Relaxed structures from a DFT study of B on C's site at the Si core of the Frank partial of vacancy type in SiC (P63mc)

They can include metastable forms and reference structures, such as a clean host or a free molecule. Learned potentials proposed many of the starting structures, and made any amorphous part.

The defect in the dipole's cell (BC359Si360, charge -1), relaxed in r2SCAN:
720
Lattice="15.9459 -19.0004 0.0069 16.0182 19.0004 0.1043 0 0 12.3107" pbc="T T T"
Si 19.474 -8.435 0.049
C 21.252 -8.999 0.052
C 14.197 -6.486 0.05
C 19.481 -6.548 0.072
Si 15.984 -5.929 0.069
Si 21.237 -5.867 0.075
C 16.033 -4.059 0.106
C 21.253 -4.001 0.095
C 10.711 -3.706 0.068
Si 17.797 -3.437 0.111
Si 12.551 -3.335 0.104
C 8.989 2.861 0.12
Si 21.248 3.993 0.148
C 10.688 5.6 0.117
Si 7.115 5.743 0.066
C 16.01 5.928 0.124
C 21.274 5.855 0.106
Si 12.457 6.371 0.12
Si 17.77 6.571 0.116
C 7.126 7.65 0.065
C 12.468 8.248 0.097
C 17.768 8.462 0.091
Si 10.659 8.677 0.087
Si 15.991 9.076 0.091
C 10.663 10.555 0.065
C 17.875 -1.565 0.152
C 12.694 -1.511 0.188
Si 10.983 -0.871 0.237
Si 16.136 -0.935 0.163
Si 21.363 -0.912 0.154
C 16.127 0.929 0.195
Si 14.391 1.549 0.209
Si 19.54 1.551 0.226
C 14.294 3.408 0.164
C 19.491 3.423 0.158
Si 10.734 3.742 0.155
Si 16.033 4.055 0.154
C 11.045 0.917 0.295
C 21.272 0.917 0.312
Si 9.224 1.022 0.399
Si 6.352 0.23 1.223
C 4.492 -0.357 1.343
C 7.999 -3.315 1.405
C 2.628 -2.902 1.442
Si 4.454 -2.305 1.416
Si 0.785 0.319 1.427
C 25.223 0.481 1.366
C 16.783 -16.752 1.467
C 18.617 -14.2 1.519
C 13.231 -14.03 1.499
Si 15.029 -13.486 1.511
Si 20.403 -13.52 1.547
C 15.041 -11.565 1.542
C 9.728 -11.09 1.517
Si 13.285 -10.819 1.535
C 7.944 -8.381 1.5
Si 11.514 -8.144 1.538
C 6.165 -5.671 1.475
Si 7.97 -5.221 1.461
Si 24.235 -1.1 1.537
C 30.915 -0.307 1.544
Si 27.166 0.543 1.491
C 6.348 2.284 1.479
Si 2.659 2.876 1.468
C 20.4 -11.59 1.574
Si 18.607 -10.996 1.562
C 18.598 -9.096 1.581
C 13.266 -8.926 1.554
C 23.923 -8.754 1.602
Si 16.83 -8.456 1.577
Si 22.118 -8.308 1.596
C 16.845 -6.567 1.604
C 22.117 -6.44 1.611
C 11.521 -6.261 1.556
Si 18.612 -5.937 1.615
Si 13.341 -5.83 1.592
Si 23.867 -5.712 1.6
C 18.647 -4.064 1.644
C 13.4 -3.981 1.639
C 23.842 -3.893 1.598
Si 20.399 -3.405 1.643
Si 9.818 -3.01 1.61
Si 25.503 -2.982 1.582
C 29.117 -2.968 1.575
C 27.353 2.549 1.574
Si 29.181 3.025 1.569
Si 8.036 3.304 1.632
Si 23.877 3.804 1.576
C 8.028 5.214 1.618
C 23.93 5.653 1.588
Si 25.753 6.01 1.6
Si 9.776 6.093 1.647
Si 20.414 6.511 1.643
C 9.796 7.976 1.629
Si 7.981 8.369 1.606
C 15.124 8.418 1.635
C 20.416 8.394 1.621
Si 23.993 8.728 1.608
Si 13.329 8.938 1.631
Si 18.654 9.078 1.625
C 13.321 10.833 1.608
C 18.641 10.976 1.606
Si 11.512 11.292 1.603
Si 22.202 11.419 1.601
Si 16.857 11.633 1.603
C 11.499 13.2 1.591
C 16.842 13.553 1.582
Si 13.222 14.082 1.585
Si 18.636 14.174 1.575
Si 14.966 16.753 1.553
Si 15.185 -3.417 1.651
C 15.28 -1.554 1.699
C 20.491 -1.544 1.685
Si 13.553 -0.916 1.725
Si 18.734 -0.937 1.696
Si 16.959 1.561 1.734
C 11.68 3.318 1.706
C 16.895 3.438 1.697
C 22.088 3.366 1.691
Si 13.411 3.987 1.698
Si 18.641 4.056 1.692
C 13.372 5.837 1.664
C 18.64 5.932 1.659
Si 15.125 6.534 1.659
C 9.952 -1.18 1.805
C 13.57 0.925 1.758
C 18.693 0.928 1.754
Si 11.83 1.505 1.809
Si 22.162 1.52 1.894
C 8.766 -0.069 2.046
C 7.283 -0.558 2.61
Si 24.458 1.287 2.844
Si 7.179 -2.508 2.899
Si 3.564 0.304 2.917
C 14.037 -16.691 3.002
Si 15.867 -16.101 3.01
C 15.911 -14.171 3.046
Si 12.379 -13.294 3.042
Si 8.847 -7.845 3.039
C 8.834 -5.945 3.018
Si 5.312 -4.945 3.006
C 5.346 -3.002 2.966
C 1.725 -0.325 2.955
C 3.585 2.237 2.998
Si 5.401 2.906 3.026
Si 17.709 -13.557 3.061
C 17.716 -11.636 3.093
C 12.382 -11.377 3.07
Si 15.941 -10.969 3.086
Si 21.263 -10.887 3.122
Si 10.636 -10.564 3.06
C 15.936 -9.072 3.109
C 21.252 -8.999 3.13
C 10.6 -8.672 3.07
Si 14.179 -8.364 3.101
Si 19.473 -8.435 3.127
Si 24.798 -8.044 3.14
C 14.197 -6.486 3.128
C 24.8 -6.175 3.138
Si 15.983 -5.929 3.147
Si 10.662 -5.569 3.095
Si 26.524 -5.27 3.131
C 10.711 -3.706 3.145
Si 22.993 -3.316 3.135
C 26.492 -3.343 3.125
Si 28.162 -2.332 3.093
C 23.155 -1.422 3.109
C 28.057 -0.267 3.068
Si 29.954 0.35 3.066
C 24.693 3.105 3.098
Si 26.541 3.337 3.11
C 5.382 4.87 3.079
C 26.596 5.261 3.138
Si 7.115 5.743 3.144
Si 23.073 6.334 3.138
C 7.126 7.649 3.143
C 23.075 8.21 3.145
C 10.662 10.556 3.144
C 21.304 10.85 3.143
C 15.975 10.977 3.147
Si 14.175 11.548 3.144
Si 19.537 11.588 3.14
C 14.151 13.481 3.126
C 19.529 13.507 3.118
Si 15.928 14.186 3.118
C 15.905 16.113 3.096
Si 17.725 16.75 3.083
C 19.481 -6.547 3.15
Si 21.237 -5.866 3.153
C 16.032 -4.059 3.184
C 21.253 -4.001 3.174
Si 17.797 -3.437 3.189
Si 12.551 -3.335 3.182
C 17.875 -1.565 3.23
Si 16.136 -0.935 3.241
Si 21.361 -0.913 3.23
C 8.989 2.861 3.198
C 14.294 3.408 3.242
C 19.49 3.423 3.236
Si 10.734 3.742 3.233
Si 21.247 3.993 3.225
Si 16.032 4.055 3.232
C 10.688 5.6 3.195
C 16.01 5.928 3.202
C 21.273 5.855 3.185
Si 12.457 6.371 3.198
Si 17.77 6.571 3.194
C 12.468 8.248 3.175
C 17.768 8.462 3.169
Si 10.659 8.677 3.165
Si 21.32 8.959 3.155
Si 15.991 9.076 3.169
C 12.694 -1.511 3.266
Si 10.983 -0.871 3.314
C 16.126 0.929 3.273
Si 14.391 1.549 3.287
Si 19.536 1.551 3.304
C 11.045 0.917 3.373
C 21.265 0.916 3.388
Si 9.224 1.022 3.477
Si 6.353 0.23 4.301
C 4.494 -0.357 4.422
C 25.254 0.465 4.426
C 16.78 -16.753 4.545
Si 7.97 -5.221 4.538
C 7.999 -3.315 4.483
C 2.629 -2.903 4.52
Si 4.455 -2.305 4.494
Si 0.785 0.321 4.5
Si 2.659 2.875 4.545
C 18.615 -14.201 4.597
C 13.23 -14.034 4.576
Si 15.028 -13.488 4.589
Si 20.403 -13.52 4.625
C 15.04 -11.568 4.62
C 9.728 -11.09 4.596
Si 18.606 -10.997 4.639
Si 13.284 -10.82 4.613
C 13.266 -8.926 4.632
C 7.945 -8.381 4.578
Si 11.514 -8.143 4.615
C 11.521 -6.261 4.634
C 6.166 -5.671 4.553
C 29.11 -2.938 4.644
Si 24.23 -1.101 4.615
C 30.893 -0.308 4.614
Si 27.188 0.528 4.559
C 6.348 2.284 4.557
C 27.361 2.527 4.64
Si 29.183 3.025 4.649
Si 14.97 16.753 4.629
C 20.4 -11.59 4.652
C 18.598 -9.097 4.659
C 23.924 -8.752 4.678
Si 16.83 -8.456 4.655
Si 22.119 -8.308 4.674
C 16.845 -6.567 4.682
C 22.118 -6.44 4.688
Si 18.612 -5.937 4.692
Si 13.341 -5.83 4.669
Si 23.868 -5.712 4.677
C 18.647 -4.064 4.722
C 13.4 -3.981 4.717
C 23.844 -3.893 4.675
Si 15.185 -3.417 4.728
Si 20.399 -3.405 4.721
Si 9.818 -3.01 4.687
Si 25.5 -2.977 4.666
Si 8.037 3.304 4.71
Si 23.875 3.807 4.654
C 8.028 5.214 4.696
C 23.929 5.655 4.667
C 13.372 5.838 4.741
C 18.639 5.932 4.736
Si 25.752 6.011 4.678
Si 9.776 6.093 4.725
Si 15.125 6.534 4.737
Si 20.413 6.511 4.721
C 9.796 7.976 4.707
Si 7.981 8.371 4.683
C 15.123 8.419 4.712
C 20.416 8.394 4.699
Si 23.993 8.729 4.685
Si 13.328 8.938 4.709
Si 18.654 9.078 4.703
C 13.319 10.835 4.686
C 18.642 10.976 4.684
Si 11.51 11.296 4.679
Si 22.202 11.419 4.679
Si 16.857 11.632 4.681
C 11.496 13.21 4.666
C 16.843 13.553 4.66
Si 13.219 14.086 4.657
Si 18.638 14.174 4.653
C 15.28 -1.554 4.777
C 20.492 -1.544 4.763
Si 13.553 -0.916 4.803
Si 18.734 -0.937 4.774
C 13.57 0.925 4.836
C 18.693 0.928 4.833
Si 16.959 1.561 4.812
C 11.68 3.318 4.784
C 16.895 3.438 4.775
C 22.089 3.364 4.768
Si 13.411 3.987 4.776
Si 18.641 4.056 4.77
C 9.953 -1.18 4.883
Si 11.83 1.505 4.887
Si 22.167 1.516 4.959
C 8.766 -0.069 5.124
C 7.284 -0.558 5.688
Si 24.48 1.278 5.911
C 5.347 -3.002 6.043
Si 7.18 -2.508 5.976
C 1.719 -0.326 6.029
Si 3.563 0.304 5.993
C 14.037 -16.691 6.08
Si 15.868 -16.1 6.09
C 15.911 -14.172 6.124
Si 17.709 -13.558 6.139
Si 12.379 -13.295 6.12
C 12.382 -11.379 6.147
Si 10.636 -10.563 6.137
C 10.601 -8.671 6.148
Si 8.847 -7.845 6.117
C 8.834 -5.945 6.095
Si 5.312 -4.946 6.084
C 28.056 -0.269 6.115
Si 29.957 0.352 6.148
C 3.584 2.236 6.076
Si 5.401 2.906 6.104
C 17.716 -11.637 6.171
Si 15.941 -10.969 6.164
Si 21.263 -10.887 6.199
C 15.935 -9.072 6.186
C 21.252 -8.999 6.207
Si 14.179 -8.364 6.178
Si 19.473 -8.436 6.204
Si 24.798 -8.043 6.218
C 14.197 -6.486 6.206
C 19.482 -6.548 6.228
C 24.8 -6.174 6.216
Si 15.983 -5.929 6.224
Si 21.238 -5.866 6.231
Si 10.662 -5.569 6.172
Si 26.523 -5.268 6.212
C 10.711 -3.706 6.223
Si 22.994 -3.317 6.214
C 26.492 -3.34 6.205
Si 28.16 -2.333 6.177
C 23.156 -1.422 6.188
C 24.694 3.099 6.171
Si 26.542 3.328 6.187
C 5.381 4.869 6.157
C 26.597 5.255 6.212
Si 7.115 5.743 6.222
Si 23.072 6.336 6.216
C 7.125 7.65 6.22
C 23.074 8.211 6.222
C 17.768 8.463 6.246
Si 10.659 8.678 6.242
Si 21.32 8.96 6.233
Si 15.99 9.077 6.246
C 10.663 10.558 6.22
C 21.304 10.85 6.22
C 15.974 10.978 6.224
Si 14.174 11.55 6.22
Si 19.538 11.588 6.218
C 14.148 13.489 6.199
C 19.53 13.507 6.196
Si 15.928 14.187 6.194
C 15.904 16.114 6.172
Si 17.726 16.75 6.16
C 16.032 -4.059 6.261
C 21.254 -4.001 6.251
Si 17.797 -3.437 6.267
Si 12.551 -3.335 6.26
C 17.875 -1.565 6.308
C 12.694 -1.511 6.344
Si 16.136 -0.935 6.318
Si 21.362 -0.913 6.308
C 8.989 2.861 6.275
C 14.294 3.408 6.32
C 19.491 3.423 6.313
Si 10.734 3.742 6.31
Si 21.247 3.993 6.302
Si 16.033 4.055 6.31
C 10.688 5.6 6.272
C 16.01 5.928 6.28
C 21.273 5.855 6.261
Si 12.457 6.371 6.275
Si 17.77 6.571 6.272
C 12.467 8.248 6.252
Si 10.983 -0.871 6.392
C 16.126 0.929 6.352
Si 14.391 1.549 6.365
Si 19.541 1.551 6.38
C 11.045 0.917 6.451
C 21.276 0.918 6.461
Si 9.224 1.022 6.554
Si 6.353 0.23 7.378
C 4.495 -0.357 7.497
C 25.256 0.464 7.497
C 16.78 -16.754 7.623
C 6.166 -5.671 7.63
Si 7.97 -5.221 7.616
C 7.999 -3.315 7.561
C 2.629 -2.903 7.596
Si 4.455 -2.306 7.571
Si 0.785 0.321 7.578
Si 27.191 0.528 7.628
C 6.348 2.284 7.634
Si 2.659 2.875 7.623
C 18.615 -14.201 7.674
C 13.23 -14.033 7.654
Si 15.028 -13.488 7.668
Si 20.403 -13.52 7.703
C 15.04 -11.567 7.697
C 20.4 -11.59 7.729
C 9.728 -11.089 7.671
Si 18.606 -10.997 7.717
Si 13.284 -10.82 7.691
C 18.598 -9.097 7.736
C 13.266 -8.926 7.709
Si 16.83 -8.456 7.732
C 7.945 -8.381 7.655
Si 11.514 -8.143 7.693
C 11.521 -6.261 7.712
Si 13.341 -5.83 7.747
Si 25.5 -2.977 7.75
C 29.11 -2.938 7.72
Si 24.231 -1.102 7.694
C 30.893 -0.308 7.689
C 27.361 2.528 7.714
Si 29.183 3.025 7.731
Si 23.875 3.808 7.73
C 23.929 5.656 7.741
C 11.496 13.21 7.744
C 16.843 13.552 7.736
Si 13.219 14.086 7.736
Si 18.638 14.174 7.729
Si 14.97 16.753 7.709
C 23.924 -8.752 7.756
Si 22.119 -8.308 7.751
C 16.845 -6.567 7.76
C 22.118 -6.44 7.766
Si 18.612 -5.937 7.77
Si 23.868 -5.713 7.756
C 18.648 -4.064 7.799
C 13.4 -3.981 7.794
C 23.845 -3.894 7.752
Si 15.185 -3.417 7.806
Si 20.4 -3.404 7.798
Si 9.818 -3.01 7.765
C 20.493 -1.543 7.841
Si 8.037 3.304 7.788
C 22.089 3.366 7.844
Si 18.642 4.055 7.847
C 8.028 5.214 7.774
C 13.372 5.838 7.819
C 18.64 5.932 7.814
Si 25.751 6.012 7.754
Si 9.776 6.093 7.802
Si 15.125 6.534 7.814
Si 20.414 6.511 7.799
C 9.796 7.976 7.784
Si 7.981 8.371 7.761
C 15.123 8.419 7.79
C 20.416 8.394 7.776
Si 23.993 8.729 7.762
Si 13.328 8.938 7.786
Si 18.654 9.078 7.78
C 13.319 10.835 7.762
C 18.642 10.976 7.761
Si 11.51 11.296 7.757
Si 22.202 11.419 7.757
Si 16.857 11.632 7.758
C 15.28 -1.554 7.855
Si 13.553 -0.916 7.881
Si 18.736 -0.937 7.851
C 13.57 0.925 7.914
C 18.699 0.928 7.91
Si 16.962 1.561 7.89
C 11.68 3.318 7.862
C 16.896 3.438 7.852
Si 13.411 3.987 7.853
C 9.952 -1.18 7.96
Si 11.83 1.505 7.965
Si 22.171 1.519 8.037
C 8.766 -0.069 8.201
C 7.283 -0.558 8.765
Si 24.47 1.287 8.974
C 5.346 -3.002 9.121
Si 7.179 -2.508 9.054
C 1.727 -0.325 9.103
Si 3.565 0.304 9.069
C 14.037 -16.691 9.159
Si 15.867 -16.101 9.17
C 15.911 -14.171 9.201
Si 17.709 -13.557 9.217
Si 12.379 -13.293 9.199
C 17.716 -11.636 9.248
C 12.382 -11.377 9.225
Si 15.941 -10.968 9.242
Si 10.636 -10.564 9.214
C 10.6 -8.672 9.225
Si 8.847 -7.845 9.195
C 8.834 -5.945 9.173
Si 5.312 -4.945 9.161
C 28.055 -0.264 9.16
Si 29.954 0.35 9.231
C 3.586 2.237 9.153
Si 5.401 2.906 9.181
C 24.693 3.106 9.243
C 5.382 4.87 9.234
C 15.906 16.112 9.247
Si 17.726 16.75 9.237
Si 21.263 -10.887 9.277
C 15.936 -9.072 9.264
C 21.252 -8.999 9.284
Si 14.179 -8.364 9.256
Si 19.473 -8.435 9.282
Si 24.799 -8.044 9.296
C 14.197 -6.486 9.283
C 19.481 -6.548 9.305
C 24.8 -6.175 9.294
Si 15.984 -5.929 9.302
Si 21.237 -5.867 9.308
Si 10.662 -5.569 9.25
Si 26.524 -5.27 9.292
C 16.033 -4.059 9.339
C 21.253 -4.001 9.328
C 10.711 -3.706 9.301
Si 17.797 -3.437 9.344
Si 12.551 -3.336 9.338
Si 22.994 -3.319 9.292
C 26.492 -3.342 9.285
Si 28.162 -2.332 9.261
C 23.156 -1.427 9.264
Si 26.542 3.339 9.263
C 26.596 5.263 9.285
C 10.688 5.6 9.35
Si 7.115 5.743 9.299
C 21.274 5.855 9.34
Si 23.073 6.334 9.293
Si 17.77 6.571 9.349
C 7.126 7.65 9.297
C 12.468 8.248 9.33
C 23.075 8.21 9.3
C 17.768 8.462 9.324
Si 10.659 8.677 9.32
Si 21.32 8.959 9.311
Si 15.991 9.076 9.324
C 10.662 10.556 9.297
C 21.304 10.85 9.298
C 15.976 10.976 9.301
Si 14.175 11.547 9.295
Si 19.537 11.588 9.296
C 14.152 13.48 9.272
C 19.529 13.507 9.273
Si 15.928 14.186 9.271
C 17.875 -1.565 9.385
C 12.694 -1.511 9.421
Si 16.136 -0.936 9.396
Si 21.365 -0.913 9.386
C 16.127 0.929 9.428
Si 14.392 1.549 9.442
C 8.989 2.861 9.353
C 14.295 3.408 9.397
C 19.492 3.422 9.391
Si 10.734 3.742 9.388
Si 21.249 3.993 9.381
Si 16.033 4.055 9.388
C 16.01 5.928 9.357
Si 12.457 6.371 9.353
Si 10.983 -0.871 9.47
C 11.045 0.917 9.529
C 21.283 0.918 9.542
Si 19.546 1.551 9.459
Si 9.224 1.022 9.632
Si 6.352 0.23 10.456
C 7.999 -3.315 10.638
Si 4.454 -2.305 10.649
C 4.492 -0.357 10.576
C 25.219 0.481 10.551
C 16.783 -16.752 10.7
C 13.231 -14.029 10.731
Si 15.029 -13.486 10.746
C 9.728 -11.09 10.75
C 7.944 -8.381 10.733
C 6.165 -5.671 10.708
Si 7.97 -5.221 10.694
C 2.628 -2.902 10.675
Si 0.788 0.319 10.65
Si 27.16 0.541 10.689
C 6.348 2.284 10.712
Si 2.659 2.876 10.701
C 18.617 -14.2 10.752
Si 20.404 -13.52 10.78
C 15.041 -11.565 10.775
C 20.4 -11.59 10.807
Si 18.607 -10.996 10.794
Si 13.285 -10.819 10.768
C 18.598 -9.096 10.814
C 13.266 -8.926 10.787
C 23.923 -8.754 10.833
Si 16.83 -8.456 10.81
Si 22.118 -8.308 10.829
Si 11.514 -8.143 10.771
C 16.845 -6.567 10.837
C 22.117 -6.441 10.843
C 11.521 -6.261 10.789
Si 18.612 -5.937 10.847
Si 13.341 -5.83 10.825
Si 23.867 -5.713 10.834
C 23.843 -3.893 10.83
Si 9.817 -3.01 10.843
Si 25.505 -2.98 10.835
C 29.119 -2.97 10.789
Si 24.233 -1.101 10.769
C 30.919 -0.308 10.756
C 27.353 2.552 10.779
Si 29.18 3.025 10.81
Si 23.878 3.805 10.809
C 23.93 5.654 10.82
Si 25.753 6.01 10.833
Si 7.981 8.369 10.838
Si 23.993 8.728 10.84
C 13.321 10.833 10.84
C 18.641 10.976 10.839
Si 11.512 11.293 10.833
Si 22.202 11.419 10.834
Si 16.857 11.632 10.836
C 11.499 13.2 10.819
C 16.842 13.553 10.814
Si 13.222 14.082 10.807
Si 18.636 14.174 10.808
Si 14.967 16.752 10.785
C 18.648 -4.064 10.876
C 13.4 -3.981 10.872
Si 15.185 -3.418 10.884
Si 20.4 -3.404 10.876
C 15.28 -1.554 10.932
C 20.493 -1.543 10.918
Si 18.736 -0.937 10.928
Si 8.036 3.304 10.865
C 11.68 3.318 10.939
C 16.896 3.438 10.93
C 22.09 3.365 10.924
Si 13.411 3.987 10.931
Si 18.642 4.055 10.925
C 8.028 5.214 10.851
C 13.372 5.837 10.897
C 18.64 5.932 10.892
Si 9.776 6.093 10.88
Si 15.126 6.534 10.892
Si 20.414 6.511 10.876
C 9.796 7.975 10.861
C 15.124 8.418 10.868
C 20.416 8.394 10.854
Si 13.329 8.937 10.864
Si 18.654 9.078 10.858
C 9.952 -1.18 11.038
Si 13.553 -0.916 10.958
C 13.57 0.925 10.991
C 18.698 0.928 10.986
Si 11.83 1.504 11.042
Si 16.961 1.561 10.966
Si 22.171 1.518 11.129
C 8.766 -0.069 11.279
C 7.282 -0.558 11.843
Si 7.179 -2.508 12.132
Si 3.561 0.304 12.149
Si 24.473 1.281 12.066
C 14.053 -16.672 12.235
Si 15.868 -16.093 12.245
Si 5.311 -4.945 12.239
C 5.346 -3.002 12.199
C 1.72 -0.325 12.185
C 3.585 2.237 12.231
C 15.917 -14.164 12.279
Si 17.711 -13.554 12.294
Si 12.38 -13.293 12.276
C 17.718 -11.634 12.326
C 12.382 -11.376 12.303
Si 15.942 -10.968 12.319
Si 10.636 -10.564 12.292
C 15.936 -9.071 12.341
C 10.6 -8.672 12.303
Si 14.179 -8.364 12.334
Si 8.847 -7.845 12.272
C 8.833 -5.945 12.251
Si 10.662 -5.569 12.328
Si 28.151 -2.36 12.333
C 23.155 -1.422 12.342
B 28.034 -0.307 12.263
Si 29.961 0.351 12.3
Si 5.4 2.906 12.259
C 24.696 3.102 12.326
Si 26.544 3.331 12.342
C 5.381 4.87 12.312
Si 15.926 14.187 12.35
C 15.904 16.113 12.327
Si 17.723 16.751 12.315
Si 21.263 -10.887 12.354
Si 24.797 -8.049 12.374
C 24.796 -6.184 12.372
Si 26.518 -5.287 12.367
C 26.484 -3.392 12.361
Si 22.994 -3.316 12.368
C 26.597 5.26 12.367
Si 23.074 6.333 12.371
C 23.075 8.21 12.378
Si 21.32 8.959 12.389
C 21.303 10.85 12.376
C 15.975 10.977 12.379
Si 14.174 11.549 12.375
Si 19.537 11.588 12.374
C 14.149 13.484 12.355
C 19.528 13.507 12.351
